Relaxed structures: Al3Ba on amorphous SiO2

The learned potential PET-MAD made the oxide and the electrode by melting and quenching. DFT then relaxed the atoms toward forces of 0.1 eV/Å.

A periodic stack of oxide and electrode (Al32Ba11O68Si34), relaxed in r2SCAN:
145
Lattice="10.5 0 0 0 10.5 0 0 0 26.4462" pbc="T T T"
Si 5.477 0.791 0.006
O 1.786 5.501 0.144
Si 2.248 7.061 0.064
O 6.46 7.376 0.175
O 4.016 1.369 0.284
O 8.816 8.691 0.333
O 8.443 2.977 0.433
Si 5.059 8.167 0.481
Si 2.826 2.29 0.821
Si 7.82 7.63 1.032
O 6.572 1.211 1.111
O 8.654 6.247 1.285
O 1.796 8.004 1.279
O 1.794 1.36 1.637
Si 7.949 1.914 1.614
O 3.42 3.433 1.791
O 9.081 0.768 1.886
O 4.796 8.211 2.078
O 7.367 8.138 2.49
Si 8.884 5.777 2.806
Si 1.599 8.545 2.822
O 0.053 9.121 2.796
O 7.618 2.625 3.04
O 9.887 4.479 3.08
Si 1.888 0.962 3.214
Si 5.922 8.423 3.235
O 2.442 9.91 3.241
Si 9.752 10.495 3.173
Si 3.662 3.381 3.404
O 7.503 5.546 3.631
O 5.135 2.834 3.709
O 2.072 7.291 3.727
O 6.061 9.977 3.669
O 0.391 0.968 3.833
O 3.449 4.885 3.928
O 9.787 6.701 3.851
O 2.705 2.152 3.963
Si 6.599 2.664 4.333
O 8.655 10.252 4.304
Si 10.294 5.259 4.51
O 5.628 7.542 4.526
Si 2.599 6.06 4.722
Si 7.133 10.302 4.862
O 1.246 5.166 5.087
O 6.81 1.341 5.247
Si 7.617 5.249 5.254
O 6.811 3.863 5.403
O 9.191 4.862 5.645
O 3.223 6.577 6.045
O 7.024 9.184 6.004
O 7.208 6.448 6.243
Si 6.054 7.777 6.177
Ba 0.048 1.831 8.036
Ba 3.461 7.559 8.225
Ba 8.338 6.335 9.203
Al 2.806 0.374 9.498
Al 8.567 0.071 10.143
Al 0.609 9.53 10.318
Al 2.157 2.77 10.538
Al 8.399 2.828 10.494
Al 4.921 10.361 10.858
Al 5.33 6.616 11.003
Al 0.212 4.327 11.068
Al 6.889 8.732 11.053
Al 0.756 6.974 11.171
Al 6.425 4.141 11.648
Al 2.989 8.25 11.591
Al 4.397 2.327 11.706
Al 10.297 1.284 11.844
Al 2.349 0.338 12.158
Al 9.277 8.526 12.237
Al 7.239 6.545 12.955
Al 1.495 2.941 13.143
Al 9.085 3.628 13.073
Ba 7.112 1.037 13.197
Al 5.213 8.56 13.151
Ba 3.685 5.436 13.581
Al 2.536 8.947 14.18
Al 10.302 9.753 14.328
Al 3.678 1.024 14.384
Al 6.829 4.121 14.431
Al 7.482 8.673 14.902
Al 10.227 1.931 15.011
Ba 10.255 6.33 14.965
Al 2.151 3.064 15.677
Al 6.604 6.315 15.819
Al 4.71 8.344 15.771
Al 5.023 2.717 15.957
Al 5.927 0.23 16.2
Al 8.775 10.472 16.386
Ba 2.018 10.319 17.215
Ba 8.006 3.176 17.401
Ba 3.845 5.485 17.919
Ba 6.906 8.259 18.601
O 2.899 10.073 19.994
Si 4.058 8.796 20.235
O 7.728 0.199 20.446
O 4.721 4.305 20.422
O 3.102 2.162 20.53
O 5.889 6.653 20.526
O 9.954 9.153 20.72
O 5.386 9.845 20.737
O 5.722 2.005 20.841
Si 2.756 0.705 21.134
Si 4.411 2.893 21.15
Si 6.314 0.57 21.225
Si 5.385 5.485 21.407
Si 8.534 9.685 21.414
O 1.213 0.668 21.638
Ba 1.554 6.442 21.623
O 3.557 8.419 21.9
O 7.536 8.521 21.919
Si 0.26 9.934 21.947
O 3.729 0.434 22.426
O 6.447 4.698 22.439
O 4.02 5.695 22.433
O 9.372 10.467 22.608
O 4.034 3.142 22.72
O 6.882 0.738 22.767
O 0.923 8.751 22.85
Si 3.971 9.451 23.102
Si 6.873 8.252 23.406
Si 3.822 4.509 23.571
O 5.493 9.136 23.594
O 6.39 6.787 23.77
Si 6.477 5.2 24.014
O 2.284 4.661 24.129
Si 7.344 1.26 24.244
O 8.305 2.568 24.21
O 8.204 8.466 24.308
O 2.88 9.489 24.343
Si 1.361 8.918 24.439
O 5.036 4.684 24.641
O 5.941 1.442 25.032
O 7.716 4.851 24.995
O 1.471 7.475 25.12
O 0.099 9.684 25.101
O 8.196 0.294 25.234
O 10.296 4.134 25.267
Si 8.729 3.618 25.4
Si 8.994 9.415 25.354
Si 1.407 4.327 25.522
O 2.028 2.936 26.023
O 3.837 7.331 26.256
O 5.299 9.677 26.381

A periodic stack of oxide and electrode (Al32Ba11O68Si34), relaxed in r2SCAN:
145
Lattice="10.5 0 0 0 10.5 0 0 0 26.8299" pbc="T T T"
O 3.413 0.438 0.108
O 1.209 6.417 0.075
O 2.417 4.145 0.797
O 5.093 9.086 0.979
Si 6.484 8.293 1.132
O 9.829 8.039 1.226
Si 0.328 6.779 1.399
Si 4.022 10.219 1.393
O 7.634 9.356 1.5
O 10.028 5.383 1.651
O 9.855 0.109 2.021
O 1.441 1.889 2.019
Si 9.105 9.179 2.143
O 2.778 9.406 2.051
Si 2.19 3.344 2.207
O 4.712 0.869 2.3
O 6.319 7.169 2.333
Si 0.022 1.417 2.704
O 9.602 2.785 2.651
O 1.262 7.268 2.655
Si 10.099 4.331 2.89
O 3.587 3.125 2.981
O 3.776 7.122 3.061
Si 2.529 8.174 3.064
O 1.206 4.195 3.203
Si 4.453 1.864 3.546
Si 5.262 7.536 3.499
O 8.916 8.663 3.675
O 5.391 9.176 3.767
O 9.227 5.071 3.991
O 0.282 0.932 4.234
O 5.806 2.445 4.224
O 2.448 8.904 4.519
O 3.518 1.023 4.608
O 5.511 7.257 5.125
Si 8.678 8.546 5.286
O 6.992 4.749 5.351
Si 8.547 5.306 5.43
Si 5.676 8.92 5.373
Si 3.031 10.165 5.37
Si 6.293 3.24 5.605
O 8.641 6.947 5.69
O 7.219 9.212 5.736
Si 0.162 0.432 5.779
O 9.807 9.545 5.926
O 4.425 9.645 6.152
O 1.744 0.167 6.257
O 7.532 2.371 6.274
O 9.338 4.314 6.44
O 10.111 1.711 6.615
O 5.025 3.39 6.552
Si 8.922 2.831 7.157
Ba 2.353 3.021 7.16
Ba 5.299 5.839 7.772
Ba 6.116 1.211 8.627
Al 2.164 5.719 9.278
Al 8.792 3.486 9.598
Al 6.773 8.489 9.697
Al 3.703 3.587 10.14
Al 8.329 6.159 10.202
Al 6.263 4.052 10.405
Al 9.182 9.348 10.379
Al 2.556 1.206 10.496
Al 0.901 3.719 10.547
Al 10.141 1.299 10.682
Al 0.31 7.106 10.682
Al 4.277 9.576 10.675
Al 3.103 7.258 11.23
Al 5.822 6.65 11.354
Al 1.234 9.554 11.6
Al 7.681 2.236 11.826
Al 6.768 10.121 11.827
Al 4.902 1.676 11.976
Al 10.1 5.16 12.456
Al 7.384 4.869 12.605
Al 0.725 2.862 13.25
Ba 3.812 4.635 13.315
Al 9.567 0.794 13.382
Al 2.614 0.955 13.397
Al 1.364 7.182 13.366
Ba 8.55 7.773 13.557
Ba 4.424 8.562 14.41
Al 0.949 9.65 14.434
Al 7.052 0.258 14.463
Al 4.858 1.674 14.718
Al 0.738 5.148 14.9
Ba 8.241 3.575 15.461
Al 9.336 0.07 15.94
Ba 1.64 2.05 16.453
Al 4.691 3.656 16.521
Al 7.515 8.792 16.541
Al 2.818 5.473 16.557
Ba 0.288 7.651 17.324
Ba 6.259 1.016 17.95
Ba 5.572 6.498 18.127
O 10.497 3.199 19.504
O 2.334 2.087 20.213
O 4.861 1.028 20.541
Si 0.741 2.123 20.549
O 0.178 0.593 20.632
O 5.954 5.701 20.696
Si 10.066 4.165 20.81
O 10.374 8.32 20.771
O 8.435 4.236 20.851
Si 3.735 2.21 20.996
O 4.352 3.681 21.113
O 0.102 5.685 21.144
Si 7.411 5.344 21.453
O 8.25 6.724 21.552
Si 0.058 9.767 21.567
Si 9.858 7.038 21.677
O 0.342 3.106 21.819
Si 5.106 4.869 21.896
Si 4.751 0.375 22.08
O 4.05 9.419 22.212
O 3.634 1.532 22.495
O 1.406 9.647 22.465
O 9.203 9.823 22.491
O 6.552 4.623 22.678
O 4.038 5.583 22.846
O 6.109 0.495 22.944
Si 2.76 9.19 23.217
O 10.033 7.521 23.25
O 2.708 7.644 23.688
Si 9.083 8.778 23.764
O 10.232 1.816 24.077
O 7.649 8.081 24.069
Si 3.726 6.474 24.174
O 3.018 10.1 24.515
Si 6.204 0.613 24.579
O 5.137 7.158 24.611
O 7.678 1.176 24.995
O 9.5 9.771 25.003
Si 9.293 0.907 25.109
O 4.899 1.464 25.064
Si 6.378 8.08 25.084
O 5.961 9.638 25.197
O 2.204 1.974 25.261
Si 0.652 2.43 25.33
O 3.041 5.531 25.317
Si 3.392 0.892 25.409
O 0.774 4.041 25.595
Si 1.865 5.024 26.348
O 10.128 1.598 26.381
O 6.809 7.56 26.559

A periodic stack of oxide and electrode (Al32Ba11O68Si34), relaxed in r2SCAN:
145
Lattice="10.5 0 0 0 10.5 0 0 0 27.132" pbc="T T T"
O 1.186 5.474 0.31
Si 0.182 6.759 0.393
O 0.468 1.89 0.52
Si 1.444 9.401 0.527
O 6.348 8.725 0.755
O 1.114 7.92 1.027
O 3.605 4.514 1.078
Si 3.744 2.89 1.217
O 9.383 6.654 1.358
O 1.681 10.422 1.767
Si 1.186 1.47 1.919
O 5.089 2.335 1.963
O 2.485 2.402 2.117
O 6.963 0.392 2.243
Si 6.605 9.286 2.221
Si 8.993 7.196 2.832
O 7.846 8.38 2.839
O 5.116 9.19 2.941
Si 6.134 1.605 2.981
O 0.14 1.665 3.157
O 8.502 5.884 3.645
O 10.402 7.649 3.558
O 7.07 2.728 3.676
Si 4.406 10.073 4.117
O 2.966 0.403 4.238
O 5.434 0.827 4.249
O 10.29 3.948 4.449
Si 10.33 2.337 4.599
O 2.055 6.182 4.818
Si 9.229 5.134 4.888
Si 0.719 7.106 4.868
O 8.871 1.934 5.322
Si 7.458 2.921 5.261
O 4.165 8.976 5.288
O 1.006 1.684 5.582
O 1.261 8.499 5.563
Si 2.547 1.081 5.684
O 8.039 4.38 5.659
O 10.062 6.278 5.687
O 4.146 4.801 5.958
O 3.583 2.161 6.243
O 6.121 2.749 6.153
Si 2.8 8.698 6.163
Si 2.814 5.74 6.275
Si 4.646 3.428 6.786
O 2.542 10.264 6.752
O 3.156 7.298 6.881
Ba 9.925 10.289 7.077
O 1.838 4.974 7.231
Ba 5.294 0.39 8.333
Al 7.667 8.44 8.851
Al 4.869 3.616 9.326
Ba 1.358 3.975 9.362
Al 6.67 5.681 9.525
Al 7.433 3.234 9.834
Al 8.353 0.789 9.964
Al 10.006 9.21 10.118
Al 5.493 7.996 10.329
Al 0.615 0.908 10.542
Al 4.285 5.62 10.985
Ba 9.492 6.369 11.069
Al 7.515 9.243 11.466
Al 9.116 2.635 11.84
Al 7.054 4.725 12.247
Ba 2.664 8.736 12.212
Ba 5.742 1.639 12.472
Al 9.623 0.078 12.592
Al 1.934 5.404 12.568
Al 6.194 7.319 12.886
Ba 1.902 2.147 13.521
Al 4.648 5.126 13.549
Al 9.819 4.407 13.552
Al 8.536 8.472 13.933
Al 0.251 6.773 14.394
Al 9.274 1.853 14.863
Al 6.048 9.287 14.959
Al 0.088 9.74 15.093
Al 2.428 5.336 15.164
Al 4.326 7.344 15.435
Al 4.998 3.381 15.487
Al 2.709 9.373 15.735
Al 4.204 0.935 15.85
Ba 7.525 5.737 15.818
Al 6.905 1.21 15.886
Al 0.186 3.908 15.992
Al 8.362 9.41 16.491
Al 2.664 3.303 16.881
Al 4.279 5.363 17.193
Ba 0.919 7.132 17.959
Ba 0.696 0.81 18.111
Ba 5.466 9.129 18.376
O 6.944 2.13 19.574
O 0.818 9.21 19.66
Si 8.588 1.465 19.77
O 9.741 2.695 20.208
O 0.404 6.981 20.942
O 5.549 0.145 20.976
Si 6.524 1.521 21.006
Si 0.455 8.648 21.091
O 1.038 4.443 21.239
O 8.034 1.014 21.367
Si 10.38 3.294 21.541
O 9.505 9.127 21.665
Si 1.153 5.916 21.926
O 5.868 2.497 22.134
O 2.65 6.533 22.188
O 1.613 8.923 22.243
O 4.285 8.693 22.331
Si 5.456 9.81 22.407
O 0.587 2.149 22.494
O 9.256 4.032 22.483
O 6.909 9.108 22.627
Si 2.855 8.043 22.804
Si 8.524 9.167 22.938
O 0.425 5.823 23.379
O 5.131 0.439 23.546
Si 5.732 1.972 23.663
Si 9.823 4.712 23.846
O 8.876 7.835 23.793
O 8.839 10.41 23.929
Si 0.946 2.297 24.068
O 2.534 2.469 24.245
O 7.17 1.865 24.374
O 2.804 7.954 24.42
O 4.936 2.997 24.604
O 0.105 3.556 24.676
O 8.685 5.413 24.739
O 0.643 1.056 25.04
Si 7.953 0.649 25.054
Si 8.772 6.986 25.144
Si 3.522 3.065 25.36
O 5.022 8.457 25.629
O 3.003 4.559 25.678
O 6.997 10.067 25.753
O 7.438 7.421 25.938
Si 3.472 8.136 25.876
O 10.104 7.14 26.066
O 8.842 1.292 26.236
Si 6.468 8.659 26.291
Si 10.389 0.956 26.455
O 2.735 9.344 26.682
O 3.646 2.307 26.817
O 3.384 6.823 26.821
O 0.103 9.919 26.909
Si 2.777 5.355 27.069

A periodic stack of oxide and electrode (Al32Ba11O68Si34), relaxed in r2SCAN:
145
Lattice="10.5 0 0 0 10.5 0 0 0 25.9806" pbc="T T T"
O 3.9 8.344 0.013
Si 7.801 3.724 0.138
O 6.491 4.667 0.169
O 0.409 2.395 0.613
Si 4.98 5.033 0.605
O 8.599 8.238 0.716
O 9.123 4.427 0.751
O 2.973 1.741 0.923
O 7.553 2.419 1.076
O 1.166 4.857 1.234
Si 10.466 3.765 1.352
O 4.418 3.853 1.545
O 4.95 6.413 1.473
Si 3.896 7.645 1.5
O 2.422 7.094 1.868
O 5.352 1.41 1.976
Si 4.028 2.35 1.974
Si 9.425 8.193 2.101
O 10.305 6.855 2.245
Si 1.237 6.101 2.276
O 10.445 9.435 2.274
Si 6.831 1.886 2.412
O 4.283 8.71 2.655
O 10.236 3.511 2.95
O 7.739 0.725 3.108
O 1.361 0.921 3.243
O 8.322 8.305 3.297
O 3.442 2.416 3.483
O 6.64 3.032 3.581
Si 0.558 10.076 3.62
O 7.748 5.747 3.7
O 1.394 5.409 3.755
Si 7.476 7.294 4.201
Si 4.753 8.832 4.2
Si 2.245 1.743 4.338
Si 0.482 4.147 4.251
O 5.96 7.748 4.411
O 1.439 9.086 4.516
O 5.256 10.338 4.508
O 9.861 0 4.616
Si 8.415 0.607 4.59
O 1.359 2.984 4.962
O 8.454 2.116 5.227
Si 7.012 2.886 5.15
Si 8.344 5.356 5.192
O 9.818 4.715 5.26
O 3.675 8.53 5.371
O 2.712 0.684 5.472
O 7.509 10.269 5.648
O 8.132 6.92 5.709
Si 5.945 0.273 5.93
O 7.286 4.312 5.88
Si 2.362 9.539 5.859
O 5.955 1.951 5.956
O 5.48 10.194 7.304
Ba 3.913 6.65 7.663
Al 0.647 6.652 8.223
Ba 7.752 8.555 8.184
Al 1.552 9.158 8.272
Ba 9.301 3.199 8.398
Ba 4.728 1.706 8.926
Al 1.905 4.363 9.523
Al 9.396 6.121 10.017
Al 6.932 5.166 10.131
Al 3.312 9.089 10.303
Al 10.269 8.674 10.433
Al 1.887 6.688 10.591
Al 5.06 6.931 10.762
Al 8.245 0.145 10.985
Al 5.83 9.58 11.121
Ba 1.148 1.204 11.351
Al 7.764 2.925 11.535
Al 10.405 4.256 11.504
Al 7.812 7.693 11.538
Al 5.157 1.877 12.327
Al 1.734 8.459 12.539
Al 10.267 6.542 12.65
Al 7.151 5.293 12.931
Al 3.841 10.145 12.967
Ba 3.297 4.959 13.158
Al 5.632 7.575 13.242
Al 9.602 9.477 13.199
Al 6.907 0.115 13.526
Al 6.751 2.947 14.174
Al 8.221 7.377 14.366
Al 1.288 10.325 14.526
Al 3.527 8.171 14.826
Al 0.697 7.506 14.985
Ba 10.043 4.162 15.147
Al 6.147 8.892 15.378
Ba 4.167 1.222 15.895
Ba 6.089 5.541 16.431
Al 2.677 6.258 16.62
Ba 9.021 9.706 16.842
Al 1.867 9.056 16.892
Al 4.438 8.444 17.353
Al 0.471 6.879 17.934
O 5.206 3.585 18.991
O 7.761 2.958 19.787
O 3.339 1.473 20.048
Si 4.058 2.947 20.089
O 2.584 3.657 20.148
O 0.093 2.836 20.159
Si 6.366 3.714 20.216
Ba 3.01 9.231 20.237
O 1.149 0.591 20.528
O 9.037 0.763 20.575
Si 1.676 2.242 20.58
Si 9.084 2.4 20.605
Si 0.015 7.274 20.623
O 6.75 5.219 20.688
O 8.975 6.63 20.666
O 10.218 8.915 20.929
Si 10.307 10.472 21.228
O 5.268 3.033 21.254
Si 7.768 6.14 21.587
O 8.741 2.817 22.125
O 1.736 2.377 22.229
O 0.595 6.821 22.168
O 6.972 7.448 22.182
O 10.408 0.277 22.831
O 8.292 5.284 22.861
O 2.672 4.723 22.982
Si 1.609 3.537 23.316
Si 8.972 3.882 23.299
O 0.069 4.035 23.519
O 5.227 9.123 23.534
O 3.657 7.104 23.563
Si 6.626 8.21 23.554
Si 0.668 7.294 23.702
O 1.34 8.797 23.75
Si 2.978 5.761 24.17
O 7.798 9.081 24.204
Si 0.611 10.188 24.164
O 9.725 7.388 24.444
O 8.188 3.328 24.604
Si 4.565 7.999 24.556
O 1.535 6.31 24.671
O 6.013 7.216 24.722
O 2.146 3.096 24.78
O 1.652 0.623 24.939
Si 8.997 8.63 25.181
O 3.962 5.231 25.338
O 9.974 9.897 25.273
Si 1.786 1.95 25.841

A periodic stack of oxide and electrode (Al32Ba11O68Si34), relaxed in r2SCAN:
145
Lattice="10.5 0 0 0 10.5 0 0 0 26.4271" pbc="T T T"
Si 0.908 0.82 0.185
O 5.975 4.919 0.248
Si 0.944 6.472 0.534
O 1.554 2.212 0.789
Si 0.614 3.554 0.88
O 7.879 9.877 0.891
O 4.932 8.443 1.101
O 1.167 5.022 1.23
O 1.097 10.14 1.276
O 0.544 7.582 1.645
Si 5.839 5.543 1.717
O 4.331 6.117 1.937
O 7.071 6.659 1.898
O 9.946 3.3 1.988
Si 1.255 8.885 2.304
Si 4.229 7.704 2.361
Si 7.757 10.292 2.429
O 6.421 0.746 2.5
O 2.773 8.388 2.576
O 9.171 0.505 2.823
O 6.391 4.709 3.039
O 9.032 5.397 3.343
Si 7.51 5.929 3.32
Si 9.765 3.97 3.456
O 7.51 9.094 3.49
O 5.063 7.778 3.721
O 0.547 9.395 3.689
Si 5.704 0.921 3.929
Si 10.295 0.317 3.985
O 0.952 1.484 4.081
O 4.412 1.881 4.077
O 0.739 4.097 4.147
O 8.886 3.017 4.436
Si 6.397 8.388 4.499
O 7.198 6.83 4.608
O 5.35 9.991 4.644
O 6.841 1.549 4.897
Si 1.179 2.812 5.047
O 9.466 0.525 5.401
O 2.658 3.027 5.619
Si 3.956 2.076 5.658
Si 9.182 2.12 5.767
O 6.349 8.534 6.13
O 3.755 0.638 6.326
O 0.124 2.667 6.287
Si 6.522 1.803 6.469
O 5.236 2.829 6.451
Si 4.945 9.778 6.519
O 8.033 2.267 6.925
O 6.169 0.397 7.17
Ba 5.635 6.256 7.177
Ba 8.352 10.249 8.7
Ba 2.471 8.826 8.884
Al 9.648 3.555 9.555
Al 0.523 5.826 9.704
Al 1.142 1.425 9.949
Al 7.317 4.782 9.905
Al 4.976 3.644 10.161
Al 3.078 5.578 10.262
Al 6.886 7.42 10.33
Al 5.551 9.642 10.721
Al 3.758 1.36 10.758
Al 9.552 7.657 10.752
Al 6.623 1.577 11.178
Al 9.337 1.641 11.425
Al 1.062 3.816 11.365
Al 0.377 9.792 11.601
Al 4.517 7.254 11.71
Al 9.161 5.196 11.881
Al 3.139 9.524 12.085
Al 6.413 4.278 12.418
Al 3.522 4.011 12.453
Al 1.779 1.582 12.744
Al 7.766 2.191 13.594
Ba 7.497 8.413 13.594
Al 10.308 3.197 13.735
Ba 1.249 6.494 13.679
Al 9.79 0.484 13.891
Al 4.769 5.67 14.079
Al 1.787 9.887 14.35
Al 8.238 4.741 14.465
Al 4.144 8.434 14.487
Ba 4.583 1.562 14.587
Al 1.022 1.549 15.75
Al 10.164 9.384 15.854
Al 10.271 4.037 16.242
Al 4.922 6.754 16.404
Al 5.814 9.181 16.578
Ba 8.168 1.252 16.922
Ba 8.531 6.636 17.39
Ba 2.401 9.298 17.645
Ba 2.516 4.657 17.867
Si 9.812 3.167 18.919
O 2.352 7.057 19.137
O 6.922 5.609 19.268
O 0.962 3.068 19.622
Ba 5.272 7.395 19.648
O 9.224 4.414 19.943
Si 7.897 5.195 20.454
Si 2.064 7.178 20.693
O 2.286 0.98 20.928
Si 1.271 2.306 21.023
O 8.42 6.656 21.047
O 2.584 8.736 21.095
O 9.474 9.064 21.141
O 0.559 6.971 21.212
O 10.348 1.522 21.375
O 2.992 5.959 21.36
O 7.071 4.413 21.636
Si 9.615 7.513 21.71
Si 9.858 0.012 21.861
Si 2.225 10.14 21.881
O 1.959 3.473 22.022
O 4.519 4.004 22.353
Si 3.03 4.686 22.419
O 8.43 0.292 22.551
O 0.748 10.025 22.574
Si 6.099 3.749 22.741
O 6.53 2.168 22.929
O 3.204 10.367 23.143
O 9.529 7.241 23.304
Si 7.798 1.372 23.566
O 9.009 2.401 23.94
O 2.768 5.481 23.851
O 6.294 4.431 24.176
O 2.246 8.205 24.2
Si 2.686 9.761 24.566
Si 2.947 6.826 24.771
O 7.483 0.548 24.93
Si 9.164 7.14 24.883
O 4.508 7.181 25.053
O 1.59 0.243 25.249
O 7.95 6.101 25.2
O 8.93 8.701 25.275
O 6.414 8.784 25.399
Si 9.306 2.665 25.509
Si 7.102 4.749 25.527
O 3.941 9.715 25.563
Si 7.712 9.653 25.748
O 0.016 3.693 25.791
O 10.38 6.55 25.759
Si 4.946 8.499 25.922
O 7.975 3.456 26.022
O 9.86 1.266 26.215
O 2.378 6.714 26.274

A periodic stack of oxide and electrode (Al32Ba11O68Si34), relaxed in r2SCAN:
145
Lattice="10.5 0 0 0 10.5 0 0 0 25.2452" pbc="T T T"
Si 6.354 5.779 0.385
O 8.79 3.579 0.459
Si 3.614 6.846 0.482
O 5.192 0.011 0.635
O 7.771 0.194 0.784
O 2.833 5.445 0.806
Si 3.919 1.026 0.872
O 5.137 6.651 0.934
Si 0.106 7.983 0.945
O 8.982 8.012 1.001
O 0.507 6.415 1.069
O 0.758 3.705 1.196
O 2.604 0.164 1.253
O 3.059 8.079 1.323
Si 1.415 5.167 1.532
O 7.504 5.766 1.528
Si 9.776 3.175 1.673
O 9.641 1.576 2.04
O 4.102 2.111 2.071
Si 8.187 7.112 2.091
O 0.807 8.906 2.109
Si 2.392 9.31 2.089
Si 8.166 0.83 2.228
O 7.23 2.104 2.59
O 7.008 7.956 2.787
O 9.359 4.069 2.958
O 1.532 5.117 3.163
O 9.353 6.826 3.166
O 5.544 3.939 3.418
Si 4.365 2.76 3.536
O 3.168 9.562 3.515
O 7.927 10.269 3.466
O 3.327 7.03 3.828
Si 6.668 2.82 3.925
Si 7.174 8.909 4.083
O 2.961 3.162 4.253
Si 3.968 8.462 4.431
O 5.416 1.852 4.482
Si 1.762 4.227 4.5
Si 9.31 4.082 4.567
O 5.561 8.861 4.658
Si 9.492 7.049 4.755
O 7.928 3.229 4.904
O 0.337 3.54 5.008
Si 2.175 6.926 5.026
O 0.589 7.413 5.037
O 8.314 8.18 5.107
O 9.177 5.53 5.31
O 2.164 5.386 5.602
O 3.033 8.153 5.829
Ba 7.084 10.233 7.719
Ba 1.95 8.278 8.282
Ba 0.536 3.453 8.398
Al 10.296 0.257 9.471
Al 9.294 8.207 9.469
Al 2.731 0.899 9.792
Al 3.698 3.347 9.928
Al 4.385 6.708 10.095
Al 4.566 9.474 10.097
Al 8.232 1.956 10.206
Al 5.939 4.613 10.228
Al 10.488 6.053 10.338
Al 5.613 1.45 10.37
Al 6.777 7.861 10.373
Al 8.384 4.597 11.081
Al 2.423 5.357 11.138
Al 8.484 10 11.258
Al 8.826 7.267 11.991
Ba 1.601 8.83 12.135
Ba 0.365 2.354 12.305
Al 5.842 9.861 12.359
Al 7.596 1.268 13.072
Ba 4.304 2.466 13.428
Ba 5.525 6.614 13.393
Al 7.796 3.873 13.698
Al 1.818 5.287 13.835
Al 8.901 9.403 13.794
Al 10.03 6.956 14.339
Al 3.972 9.526 14.803
Al 6.527 9.934 14.995
Al 10.023 4.362 15.063
Al 1.96 0.61 15.214
Al 2.429 7.454 15.347
Al 1.683 3.168 15.703
Al 6.024 4.153 15.725
Al 0.406 9.157 15.69
Al 3.455 4.988 15.938
Al 8.066 5.727 15.957
Al 8.394 8.408 16.2
Ba 8.694 1.663 16.608
Ba 5.41 7.391 17.436
Ba 4.738 1.417 17.757
Ba 0.447 6.254 17.828
O 7.065 1.582 18.769
O 9.273 2.556 19.649
Si 6.386 9.34 19.809
O 1.629 2.609 19.937
O 6.009 7.659 20.03
Si 7.671 2.243 20.058
O 4.287 3.145 20.241
O 6.894 3.648 20.43
O 1.248 6.401 20.523
Si 0.094 2.673 20.552
Si 2.881 2.821 20.991
O 7.705 9.375 20.975
O 5.527 10.298 21.022
Si 5.47 3.919 21.114
O 5.166 5.503 21.161
O 10.474 4.159 21.261
Si 6.062 6.84 21.411
O 7.601 1.434 21.498
O 0.096 1.44 21.574
Si 1.205 5.128 21.643
O 2.991 7.987 21.722
O 2.493 4.177 21.808
Si 1.488 7.461 21.803
O 7.538 6.322 21.871
Si 6.92 10.489 21.881
O 3.111 1.574 21.978
O 0.514 8.701 22.09
O 5.274 3.334 22.629
O 5.437 7.823 22.552
O 1.217 6.213 22.862
Si 3.964 8.299 22.989
Si 0.029 1.23 23.16
O 7.669 3.593 23.343
Si 8.232 6.498 23.325
Si 3.011 0.816 23.405
O 8.884 7.947 23.359
Si 10.11 8.944 23.435
O 3.724 9.857 23.385
O 6.745 10.285 23.514
O 9.558 10.472 23.467
O 1.437 0.71 23.725
O 9.346 5.363 23.743
O 10.147 2.683 23.756
Si 6.202 3.317 23.949
Si 9.047 3.809 24.127
O 3.518 7.299 24.182
O 7.032 6.517 24.383
O 3.619 1.679 24.648
O 0.51 8.595 24.743
O 6.303 1.969 24.769
Si 6.528 0.407 25.002
O 5.773 4.384 25.082
